Relaxed structures: P63/mmc BN(0001) on P-1 HfZrO4(101) [baddeleyite (-101)]

12 cells of BN(0001) on 2 of HfZrO4(101), with [11-20] along [010]; the film is strained by +3.8% and +3.6% in the plane and +0.4% along its normal. The learned potential PET-MAD placed the film on the substrate, for up to three pairs of terminations. DFT then relaxed up to 6 Å on each side of the interface, with the rest of the substrate held and the rest of the film rigid, and the same atoms of each slab alone.

The strained slab of P63/mmc BN(0001) alone (72 B and 72 N atoms), relaxed in r2SCAN+rVV10:
144
Lattice="5.1936 0 0 0.0019 13.476 0 0 0 30.24" pbc="T T F"
B 0.152 0.558 6.677
B 2.749 0.558 6.677
N 0.152 2.055 6.675
N 2.749 2.055 6.675
B 1.451 2.804 6.677
B 4.048 2.804 6.677
N 1.451 4.301 6.675
N 4.048 4.301 6.675
B 0.153 5.05 6.677
B 2.75 5.05 6.677
N 0.153 6.547 6.675
N 2.75 6.547 6.675
B 1.452 7.296 6.677
B 4.048 7.296 6.677
N 1.452 8.793 6.675
N 4.049 8.793 6.675
B 0.154 9.542 6.677
B 2.75 9.542 6.677
N 0.154 11.039 6.675
N 2.751 11.039 6.675
B 1.452 11.788 6.677
B 4.049 11.788 6.677
N 1.452 13.285 6.675
N 4.049 13.285 6.675
N 0.136 0.553 10.07
N 2.733 0.553 10.07
B 0.137 2.05 10.07
B 2.733 2.05 10.07
N 1.435 2.799 10.07
N 4.032 2.799 10.07
B 1.435 4.296 10.07
B 4.032 4.296 10.07
N 0.137 5.045 10.07
N 2.734 5.045 10.07
B 0.137 6.542 10.07
B 2.734 6.543 10.07
N 1.435 7.291 10.07
N 4.032 7.291 10.07
B 1.436 8.788 10.07
B 4.033 8.788 10.07
N 0.138 9.537 10.07
N 2.734 9.537 10.07
B 0.138 11.034 10.07
B 2.735 11.034 10.07
N 1.436 11.783 10.07
N 4.033 11.783 10.07
B 1.437 13.28 10.07
B 4.033 13.28 10.07
B 0.136 0.555 13.487
B 2.733 0.555 13.487
N 0.136 2.053 13.487
N 2.733 2.053 13.487
B 1.435 2.801 13.487
B 4.031 2.801 13.487
N 1.435 4.299 13.487
N 4.032 4.299 13.487
B 0.136 5.047 13.487
B 2.733 5.047 13.487
N 0.137 6.545 13.487
N 2.733 6.545 13.487
B 1.435 7.293 13.487
B 4.032 7.293 13.487
N 1.435 8.791 13.487
N 4.032 8.791 13.487
B 0.137 9.539 13.487
B 2.734 9.539 13.487
N 0.137 11.037 13.487
N 2.734 11.037 13.487
B 1.436 11.785 13.487
B 4.033 11.785 13.487
N 1.436 13.283 13.487
N 4.033 13.283 13.487
N 0.136 0.555 16.735
N 2.733 0.555 16.735
B 0.136 2.053 16.735
B 2.733 2.053 16.735
N 1.435 2.801 16.735
N 4.031 2.801 16.735
B 1.435 4.299 16.735
B 4.032 4.299 16.735
N 0.136 5.047 16.735
N 2.733 5.047 16.735
B 0.137 6.545 16.735
B 2.733 6.545 16.735
N 1.435 7.293 16.735
N 4.032 7.293 16.735
B 1.435 8.791 16.735
B 4.032 8.791 16.735
N 0.137 9.539 16.735
N 2.734 9.539 16.735
B 0.137 11.037 16.735
B 2.734 11.037 16.735
N 1.436 11.785 16.735
N 4.033 11.785 16.735
B 1.436 13.283 16.735
B 4.033 13.283 16.735
B 0.136 0.555 20.147
B 2.732 0.555 20.147
N 0.135 2.053 20.148
N 2.732 2.053 20.148
B 1.434 2.802 20.147
B 4.031 2.802 20.147
N 1.434 4.298 20.148
N 4.031 4.298 20.148
B 0.136 5.048 20.147
B 2.733 5.048 20.147
N 0.136 6.545 20.148
N 2.733 6.545 20.148
B 1.435 7.294 20.147
B 4.032 7.294 20.147
N 1.435 8.79 20.148
N 4.032 8.79 20.148
B 0.137 9.54 20.147
B 2.734 9.54 20.147
N 0.137 11.037 20.148
N 2.733 11.037 20.148
B 1.436 11.786 20.147
B 4.032 11.786 20.147
N 1.435 13.283 20.148
N 4.032 13.283 20.148
N 0.147 0.556 23.565
N 2.744 0.556 23.565
B 0.148 2.054 23.564
B 2.744 2.054 23.564
N 1.446 2.802 23.565
N 4.042 2.802 23.565
B 1.446 4.3 23.564
B 4.043 4.3 23.564
N 0.148 5.048 23.565
N 2.744 5.048 23.565
B 0.148 6.546 23.564
B 2.745 6.546 23.564
N 1.446 7.294 23.565
N 4.043 7.294 23.565
B 1.447 8.792 23.564
B 4.044 8.792 23.564
N 0.148 9.54 23.565
N 2.745 9.54 23.565
B 0.149 11.038 23.564
B 2.746 11.038 23.564
N 1.447 11.786 23.565
N 4.044 11.786 23.565
B 1.448 13.284 23.564
B 4.044 13.284 23.564

The interface (72 B, 20 Hf, 72 N, 80 O and 20 Zr atoms), relaxed in r2SCAN+rVV10:
264
Lattice="5.1936 0 0 0.0019 13.476 0 0 0 51.84" pbc="T T F"
O 3.058 5.844 6.585
O 3.059 12.582 6.585
O 3.867 2.094 7.487
Hf 2.816 4.057 7.512
O 3.868 8.832 7.487
Hf 2.817 10.795 7.512
O 1.419 2.438 7.692
O 1.42 9.175 7.692
Hf 2.558 0.579 7.895
Hf 2.559 7.317 7.895
O 1.662 5.322 8.525
O 1.663 12.06 8.525
O 4.304 4.267 8.755
O 4.305 11.005 8.755
Zr 5.082 2.293 9.188
Zr 5.083 9.031 9.188
O 3.954 0.296 9.399
O 3.955 7.034 9.399
O 1.316 0.764 9.715
O 1.317 7.502 9.715
Zr 0.256 5.556 9.939
Zr 0.257 12.294 9.939
O 0.926 3.598 10.475
O 0.927 10.336 10.475
O 3.525 2.464 10.678
O 3.526 9.202 10.678
Hf 2.854 0.568 11.304
Hf 2.855 7.306 11.304
O 3.876 5.305 11.467
O 3.877 12.043 11.467
O 1.389 5.781 11.732
O 1.39 12.519 11.732
Hf 2.434 3.766 11.837
Hf 2.435 10.504 11.837
O 1.78 1.837 12.479
O 1.781 8.575 12.479
O 4.367 0.728 12.669
O 4.368 7.466 12.669
Zr 5.013 5.521 13.315
Zr 5.015 12.259 13.315
O 3.96 3.54 13.454
O 3.961 10.278 13.454
O 1.311 4.016 13.697
O 1.312 10.754 13.697
Zr 0.258 2.035 13.837
Zr 0.259 8.773 13.837
O 0.903 0.089 14.482
O 0.904 6.827 14.482
O 3.492 5.718 14.673
O 3.493 12.456 14.673
Hf 2.841 3.766 15.284
Hf 2.842 10.504 15.284
O 3.875 1.782 15.432
O 3.876 8.52 15.432
O 1.383 2.268 15.687
O 1.383 9.006 15.687
Hf 2.417 0.285 15.835
Hf 2.418 7.023 15.835
O 1.767 5.07 16.447
O 1.768 11.808 16.447
O 4.354 3.961 16.637
O 4.355 10.699 16.637
Zr 5 2.016 17.283
Zr 5.001 8.754 17.283
O 3.946 0.034 17.422
O 3.947 6.772 17.422
O 1.298 0.511 17.665
O 1.299 7.249 17.665
Zr 0.245 5.267 17.805
Zr 0.246 12.005 17.805
O 0.891 3.322 18.45
O 0.892 10.06 18.45
O 3.478 2.213 18.641
O 3.479 8.951 18.641
Hf 2.828 0.261 19.253
Hf 2.829 6.998 19.253
O 3.863 5.015 19.4
O 3.864 11.753 19.4
O 1.37 5.501 19.655
O 1.371 12.239 19.655
Hf 2.404 3.517 19.803
Hf 2.405 10.255 19.803
O 1.754 1.565 20.415
O 1.755 8.303 20.415
O 4.341 0.456 20.605
O 4.342 7.194 20.605
Zr 5.008 5.255 21.268
Zr 4.975 11.997 21.274
O 3.944 3.265 21.407
O 3.934 10.011 21.363
O 1.293 3.734 21.643
O 1.27 10.473 21.633
Zr 0.232 1.741 21.771
Zr 0.23 8.496 21.754
O 0.905 6.581 22.399
O 0.831 13.29 22.485
O 3.373 12.207 22.552
O 3.522 5.414 22.686
Hf 2.799 10.258 23.182
Hf 2.839 3.504 23.251
O 3.816 8.276 23.334
O 3.845 1.563 23.396
O 1.328 2.014 23.672
O 1.341 8.735 23.658
Hf 2.415 6.743 23.849
Hf 2.422 0.002 23.875
O 1.616 4.796 24.307
O 4.435 10.499 24.333
O 1.788 11.469 24.495
O 4.162 3.673 24.816
Zr 5.031 8.387 25.097
Zr 5.096 1.7 25.185
O 3.959 6.589 25.308
O 3.956 13.313 25.327
O 1.218 0.196 25.541
O 1.238 6.98 25.551
Zr 0.122 11.78 25.635
Zr 0.243 5.063 25.717
O 0.899 3.121 26.363
O 5.186 9.826 26.53
B 1.054 3.208 27.878
B 5.04 9.949 28.049
N 1.07 4.834 28.108
N 3.692 4.78 28.235
N 4.996 11.569 28.203
N 2.386 2.512 28.292
B 3.66 3.24 28.311
B 2.392 5.547 28.288
B 2.383 1.045 28.432
N 4.932 2.494 28.372
B 4.976 5.555 28.368
N 4.984 7.033 28.444
N 3.69 9.249 28.422
N 2.393 11.512 28.37
B 1.107 12.292 28.416
B 3.675 12.283 28.386
N 1.086 0.296 28.482
N 3.674 0.283 28.474
B 4.966 1.031 28.48
N 2.4 7.008 28.471
B 1.117 7.777 28.506
B 3.679 7.784 28.475
N 1.144 9.239 28.537
B 2.412 9.983 28.456
B 1.107 0.262 31.645
B 3.703 0.263 31.646
N 2.405 1.01 31.646
N 5.003 1.009 31.646
B 2.402 2.508 31.64
B 5.001 2.507 31.637
N 1.105 3.257 31.644
N 3.702 3.256 31.638
B 1.109 4.75 31.645
B 3.704 4.751 31.647
N 2.408 5.501 31.642
N 5.004 5.5 31.638
N 1.112 12.24 31.644
N 3.71 12.241 31.643
B 2.406 7 31.656
B 5.004 7 31.657
N 1.108 7.747 31.662
N 3.706 7.748 31.663
B 1.109 9.248 31.654
B 3.706 9.247 31.659
N 2.409 9.995 31.661
N 5.004 9.993 31.664
B 2.411 11.49 31.655
B 5.008 11.488 31.653
N 1.107 0.261 34.907
N 3.704 0.261 34.907
B 2.405 1.01 34.907
B 5.002 1.01 34.907
N 2.405 2.507 34.907
N 5.002 2.507 34.907
B 1.107 3.256 34.907
B 3.704 3.256 34.907
N 1.107 4.753 34.907
N 3.704 4.753 34.907
B 2.406 5.502 34.907
B 5.003 5.502 34.907
N 2.406 6.999 34.907
N 5.003 6.999 34.907
B 1.108 7.748 34.907
B 3.705 7.748 34.907
N 1.108 9.245 34.907
N 3.705 9.245 34.907
B 2.407 9.994 34.907
B 5.003 9.994 34.907
N 2.407 11.491 34.907
N 5.004 11.491 34.907
B 1.109 12.24 34.907
B 3.705 12.24 34.907
B 1.107 0.261 38.156
B 3.704 0.261 38.156
N 2.405 1.01 38.156
N 5.002 1.01 38.156
B 2.405 2.507 38.156
B 5.002 2.507 38.156
N 1.107 3.256 38.156
N 3.704 3.256 38.156
B 1.107 4.753 38.156
B 3.704 4.753 38.156
N 2.406 5.502 38.156
N 5.003 5.502 38.156
B 2.406 6.999 38.156
B 5.003 6.999 38.156
N 1.108 7.748 38.156
N 3.705 7.748 38.156
B 1.108 9.245 38.156
B 3.705 9.245 38.156
N 2.407 9.994 38.156
N 5.003 9.994 38.156
B 2.407 11.491 38.156
B 5.004 11.491 38.156
N 1.109 12.24 38.156
N 3.705 12.24 38.156
N 1.106 0.261 41.568
N 3.703 0.261 41.568
B 2.405 1.01 41.568
B 5.002 1.01 41.568
N 2.405 2.507 41.568
N 5.002 2.507 41.568
B 1.107 3.256 41.568
B 3.704 3.256 41.568
N 1.107 4.753 41.568
N 3.704 4.753 41.568
B 2.406 5.502 41.568
B 5.003 5.502 41.568
N 2.405 6.999 41.568
N 5.002 6.999 41.568
B 1.108 7.748 41.568
B 3.704 7.748 41.568
N 1.107 9.245 41.568
N 3.704 9.245 41.568
B 2.406 9.994 41.568
B 5.003 9.994 41.568
N 2.406 11.491 41.568
N 5.003 11.491 41.568
B 1.108 12.24 41.568
B 3.705 12.24 41.568
B 1.118 0.262 44.984
B 3.715 0.262 44.984
N 2.417 1.011 44.986
N 5.013 1.011 44.986
B 2.417 2.508 44.984
B 5.014 2.508 44.984
N 1.118 3.257 44.986
N 3.715 3.257 44.986
B 1.119 4.754 44.984
B 3.716 4.754 44.984
N 2.417 5.503 44.986
N 5.014 5.503 44.986
B 2.418 7 44.984
B 5.014 7 44.984
N 1.119 7.749 44.986
N 3.716 7.749 44.986
B 1.12 9.246 44.984
B 3.716 9.246 44.984
N 2.418 9.995 44.986
N 5.014 9.995 44.986
B 2.418 11.492 44.984
B 5.015 11.492 44.984
N 1.12 12.241 44.986
N 3.716 12.241 44.986
